Relaxed point defects in Al2O3 (Pbcn)

Each is one defect in a periodic cell, named by the atoms that it adds and removes. Nearby atoms may have rearranged, and its site needn't be the most stable one. Unless it was free, the lattice is the bulk crystal's, which may come from another functional.

Cr in place of one Al atom (Al31CrO48, charge -2, atomic moments summing to 4.1 μB), loosely relaxed in r2SCAN:
80
Lattice="0 9.5964 0 -7.0183 4.7982 -4.9391 -7.0183 4.7982 4.9391" pbc="T T T"
O -7.027 9.368 -3.689
O -7.173 14.047 -3.585
O -4.606 4.27 -2.988
O -4.594 9.085 -2.981
O -5.938 11.476 -2.969
Al -7.72 5.989 -2.693
O -5.944 6.721 -2.725
Al -9.738 8.381 -2.645
Al -7.764 10.785 -2.633
Al -9.734 13.185 -2.632
Al -4.307 6.01 -2.332
Al -6.256 8.424 -2.279
Al -4.272 10.805 -2.324
Al -6.272 13.199 -2.303
O -9.365 10.105 -2.046
O -9.448 14.902 -1.977
O -8.101 7.718 -1.935
O -8.119 12.459 -1.909
O -10.506 7.42 -1.255
O -10.532 12.227 -1.254
O -3.522 2.641 -1.249
O -7.047 5.02 -1.205
O -3.53 7.438 -1.238
O -7 9.839 -1.222
O -11.316 9.944 -0.698
O -12.964 12.776 -0.572
O -4.605 5.311 -0.511
O -4.598 10.114 -0.515
O -5.933 12.499 -0.506
O -11.597 14.943 -0.509
O -12.95 17.291 -0.502
O -5.943 7.741 -0.41
Al -2.739 6.012 -0.168
Al -9.734 10.77 -0.197
Al -7.797 13.201 -0.16
Al -9.749 15.598 -0.174
Al -0.735 3.573 -0.148
Al -7.768 8.391 -0.134
Al -0.748 8.454 -0.136
Al -2.745 10.821 -0.144
Al -4.278 3.595 0.147
Al -11.289 8.363 0.129
Cr -12.929 10.799 0.132
Al -11.324 13.176 0.126
Al -13.286 15.58 0.134
Al -6.264 5.981 0.153
Al -4.273 8.392 0.162
Al -6.246 10.789 0.165
O -1.201 1.941 0.549
O -2.436 4.29 0.474
O -8.101 6.668 0.517
O -1.092 6.707 0.51
O -9.387 9.057 0.534
O -2.476 9.082 0.481
O -8.096 11.47 0.496
O -9.458 13.873 0.494
O -3.517 6.955 1.224
O -7.016 9.373 1.247
O -10.516 11.739 1.218
O -3.565 11.759 1.223
O -7.021 14.135 1.213
O -10.528 16.551 1.222
O -4.595 4.275 1.914
O -5.947 6.673 1.982
O -4.595 9.096 1.956
O -5.947 11.485 1.963
Al -9.761 8.383 2.308
Al -7.826 10.787 2.3
Al -9.775 13.175 2.308
Al -7.766 5.971 2.352
Al -4.266 5.986 2.603
Al -6.253 8.432 2.625
Al -4.272 10.809 2.623
Al -6.273 13.198 2.616
O -8.146 12.47 2.942
O -8.108 7.712 2.964
O -9.488 10.106 2.962
O -9.476 14.911 2.96
O -7.087 4.916 3.639
O -7.086 9.912 3.697

Cr in place of one Al atom (Al31CrO48, atomic moments summing to 2.7 μB), loosely relaxed in r2SCAN:
80
Lattice="0 9.5964 0 -7.0183 4.7982 -4.9391 -7.0183 4.7982 4.9391" pbc="T T T"
O -7.023 9.36 -3.693
O -7.07 14.119 -3.669
O -4.608 4.291 -2.977
O -4.594 9.088 -2.967
O -5.943 11.48 -2.964
O -5.943 6.704 -2.887
Al -7.792 5.988 -2.59
Al -9.765 8.387 -2.618
Al -7.791 10.787 -2.617
Al -9.764 13.183 -2.618
Al -4.281 6.01 -2.306
Al -6.255 8.426 -2.292
Al -4.282 10.809 -2.311
Al -6.257 13.197 -2.297
O -9.44 10.109 -1.971
O -8.107 12.504 -1.95
O -9.453 14.906 -1.954
O -8.11 7.716 -1.948
O -3.517 2.64 -1.231
O -7.026 5.031 -1.216
O -10.532 7.435 -1.232
O -3.516 7.438 -1.227
O -7.022 9.84 -1.224
O -10.529 12.236 -1.23
O -4.595 5.31 -0.497
O -5.945 7.718 -0.475
O -11.555 10.077 -0.545
O -4.597 10.111 -0.499
O -5.941 12.507 -0.494
O -12.948 12.578 -0.518
O -11.611 14.918 -0.496
O -12.964 17.309 -0.495
Al -0.77 3.626 -0.151
Al -0.781 8.393 -0.153
Al -9.761 10.804 -0.155
Al -2.758 10.802 -0.151
Al -2.752 6.008 -0.148
Al -7.791 8.409 -0.142
Al -7.794 13.204 -0.144
Al -9.769 15.606 -0.146
Al -4.279 3.587 0.16
Al -6.253 5.986 0.166
Al -11.298 8.38 0.156
Al -4.282 8.386 0.163
Cr -13.279 10.784 0.186
Al -6.256 10.786 0.164
Al -11.291 13.192 0.157
Al -13.274 15.585 0.161
O -1.098 1.899 0.53
O -2.433 4.284 0.506
O -8.107 6.683 0.511
O -1.092 6.68 0.512
O -9.446 9.081 0.515
O -2.441 9.081 0.505
O -8.106 11.481 0.512
O -9.454 13.881 0.513
O -3.518 6.958 1.24
O -7.027 9.362 1.244
O -10.544 11.751 1.235
O -3.511 11.752 1.239
O -7.024 14.152 1.238
O -10.532 16.556 1.242
O -4.593 4.28 1.961
O -5.946 6.681 1.982
O -4.594 9.087 1.969
O -5.94 11.479 1.971
Al -7.795 5.99 2.313
Al -9.768 8.386 2.32
Al -7.799 10.785 2.319
Al -9.771 13.183 2.322
Al -4.278 6.005 2.627
Al -6.254 8.417 2.624
Al -4.278 10.807 2.631
Al -6.253 13.196 2.621
O -8.104 7.711 2.985
O -9.459 10.107 2.978
O -8.113 12.501 2.973
O -9.454 14.909 2.979
O -7.047 5.002 3.68
O -7.031 9.851 3.709

Cr in place of one Al atom (Al79CrO120, charge +2, atomic moments summing to 0.9 μB), relaxed in r2SCAN:
200
Lattice="7.0183 -9.5964 4.9391 -7.0183 -9.5964 4.9391 7.0183 -4.7982 -9.8781" pbc="T T T"
O 8.103 -7.706 -7.92
Al 6.252 -8.413 -7.561
O 4.59 -9.087 -6.902
O 5.943 -6.677 -6.919
O 3.488 -11.776 -6.162
O 10.535 -11.758 -6.173
O 7.024 -9.359 -6.174
O 3.51 -6.967 -6.172
O 8.106 -11.482 -5.444
O 2.433 -9.107 -5.439
O 9.446 -9.081 -5.443
Al 4.372 -13.153 -5.092
Al 11.262 -13.2 -5.105
Al 6.279 -10.774 -5.09
Al 4.29 -8.378 -5.094
Al 6.248 -5.987 -5.086
Al 4.265 -3.594 -5.079
Cr 0.789 -13.184 -4.804
Al 7.792 -13.208 -4.783
Al 9.756 -10.805 -4.784
Al 7.788 -8.403 -4.781
Al 2.74 -6.016 -4.781
Al 2.833 -10.779 -4.741
O 4.562 -14.888 -4.451
O 11.615 -14.908 -4.431
O 5.966 -12.495 -4.421
O 4.606 -10.116 -4.429
O 5.942 -7.712 -4.439
O 4.589 -5.318 -4.433
O -0.016 -14.62 -3.71
O 7.009 -14.636 -3.703
O 3.524 -12.257 -3.71
O 10.543 -12.241 -3.703
O 7.026 -9.834 -3.695
O 3.511 -7.448 -3.706
O 8.096 -17.316 -2.974
O 2.421 -14.912 -2.981
O 9.445 -14.913 -2.976
O 1.064 -12.532 -2.992
O 8.11 -12.512 -2.966
O 2.436 -10.132 -2.967
O 9.449 -10.114 -2.966
O 1.079 -7.731 -2.977
O 2.43 -5.324 -2.971
Al 6.252 -17.998 -2.63
Al 4.293 -15.614 -2.611
Al 11.283 -15.614 -2.619
Al -0.811 -13.211 -2.589
Al 6.272 -13.21 -2.608
Al 4.305 -10.812 -2.592
Al 6.26 -8.407 -2.617
Al 4.275 -6.015 -2.625
Al 2.74 -17.987 -2.31
Al 9.761 -17.985 -2.315
Al 0.78 -15.591 -2.289
Al 7.787 -15.59 -2.314
Al 2.79 -13.211 -2.302
Al 9.761 -13.19 -2.31
Al 0.758 -10.769 -2.311
Al 7.791 -10.787 -2.305
Al 2.746 -8.392 -2.315
Al 0.769 -5.999 -2.316
Al 2.75 -3.606 -2.312
O 4.604 -18.687 -1.956
O 5.942 -16.287 -1.962
O 4.6 -13.89 -1.965
O 11.599 -13.89 -1.959
O -1.085 -11.486 -1.978
O 5.951 -11.489 -1.952
O 4.597 -9.087 -1.964
O 5.938 -6.684 -1.967
O 7.046 -18.999 -1.244
O 3.507 -16.555 -1.236
O 0.004 -14.155 -1.244
O 7.025 -14.164 -1.229
O 3.52 -11.769 -1.233
O 10.528 -11.762 -1.228
O -0.005 -9.365 -1.245
O 7.018 -9.362 -1.217
O 3.513 -6.966 -1.235
O 0 -4.563 -1.23
O 1.083 -16.278 -0.504
O 8.103 -16.295 -0.505
O 2.434 -13.886 -0.511
O 9.449 -13.886 -0.499
O 1.083 -11.494 -0.533
O 8.101 -11.48 -0.482
O 2.428 -9.092 -0.508
O 1.083 -6.688 -0.507
O 2.426 -4.281 -0.499
O 1.072 -1.864 -0.501
O 8.157 -21.147 -0.415
Al 6.164 -20.338 -0.172
Al 4.264 -17.971 -0.153
Al -0.774 -10.789 -0.151
Al 4.272 -8.391 -0.159
Al -0.765 -5.991 -0.156
Al 6.26 -15.594 -0.148
Al 4.289 -13.19 -0.137
Al 6.26 -10.788 -0.138
Al 0.768 -8.411 0.144
Al 2.741 -6.012 0.146
Al 7.798 -18.016 0.155
Al 2.746 -15.604 0.159
Al 0.771 -13.209 0.152
Al 7.791 -13.217 0.161
Al 2.743 -10.813 0.151
Al 0.766 -3.623 0.156
O 5.938 -22.092 0.496
O 4.57 -19.699 0.511
O 5.942 -17.33 0.496
O 4.597 -14.915 0.504
O -1.086 -12.511 0.497
O 5.944 -12.511 0.521
O -2.433 -10.108 0.517
O 4.6 -10.111 0.508
O -1.08 -7.715 0.504
O 5.94 -7.707 0.506
O -1.084 -2.928 0.508
O 7.027 -19.467 1.205
O 3.51 -17.032 1.235
O 0.003 -14.631 1.228
O 7.023 -14.644 1.237
O -3.513 -12.229 1.245
O 3.511 -12.232 1.235
O 0.005 -9.838 1.227
O 3.513 -7.442 1.236
O -0.001 -5.044 1.24
O 7.02 -9.822 1.28
O 1.083 -17.307 1.97
O 2.43 -14.906 1.963
O 1.082 -12.505 1.955
O 8.106 -12.53 1.972
O -4.6 -10.104 2
O 2.433 -10.109 1.965
O 1.078 -7.711 1.965
O 2.433 -5.313 1.967
Al 4.259 -20.401 2.327
Al 6.247 -18 2.311
Al 4.278 -15.604 2.315
Al -0.768 -13.205 2.308
Al 6.25 -13.222 2.319
Al -2.741 -10.816 2.326
Al 4.274 -10.807 2.313
Al -0.759 -8.405 2.305
Al 6.219 -8.381 2.278
Al -2.739 -6.001 2.307
Al 4.261 -6.002 2.305
Al 2.742 -17.979 2.623
Al 0.771 -15.579 2.617
Al 2.742 -13.184 2.62
Al 0.768 -10.787 2.617
Al 7.8 -10.84 2.608
Al -4.251 -8.372 2.572
Al 2.731 -8.385 2.613
Al 0.774 -5.988 2.621
O 4.591 -18.683 2.975
O 5.937 -16.284 2.971
O -2.43 -13.882 2.974
O 4.592 -13.879 2.975
O -1.085 -11.479 2.971
O 5.956 -11.467 2.987
O -2.451 -9.077 2.991
O 4.608 -9.084 2.977
O -1.097 -6.691 2.985
O 3.51 -16.558 3.7
O 0 -14.153 3.694
O -3.517 -11.756 3.715
O 3.518 -11.753 3.706
O -0.009 -9.352 3.704
O 6.984 -9.319 3.765
O 2.429 -18.679 4.448
O 1.083 -16.277 4.443
O 2.427 -13.877 4.432
O 1.08 -11.478 4.429
O -4.692 -9.078 4.45
O 2.431 -9.087 4.432
Al 4.283 -17.983 4.775
Al -0.778 -15.58 4.76
Al -2.737 -13.193 4.784
Al 4.267 -13.193 4.784
Al -0.765 -10.786 4.778
Al 6.217 -10.832 4.798
Al 2.749 -20.405 5.093
Al 0.773 -17.998 5.086
Al 2.749 -15.599 5.076
Al 0.764 -13.2 5.078
Al -4.268 -10.857 5.131
Al 2.734 -10.817 5.093
O -2.431 -14.911 5.441
O 4.588 -14.91 5.442
O -1.085 -12.5 5.438
O -0.02 -14.619 6.148
O 3.518 -17.023 6.164
O -3.496 -12.241 6.184
O 3.508 -12.237 6.175
O 1.082 -17.296 6.938
O 2.421 -14.913 6.903
Al 0.746 -15.553 7.481
O -1.067 -16.275 7.919
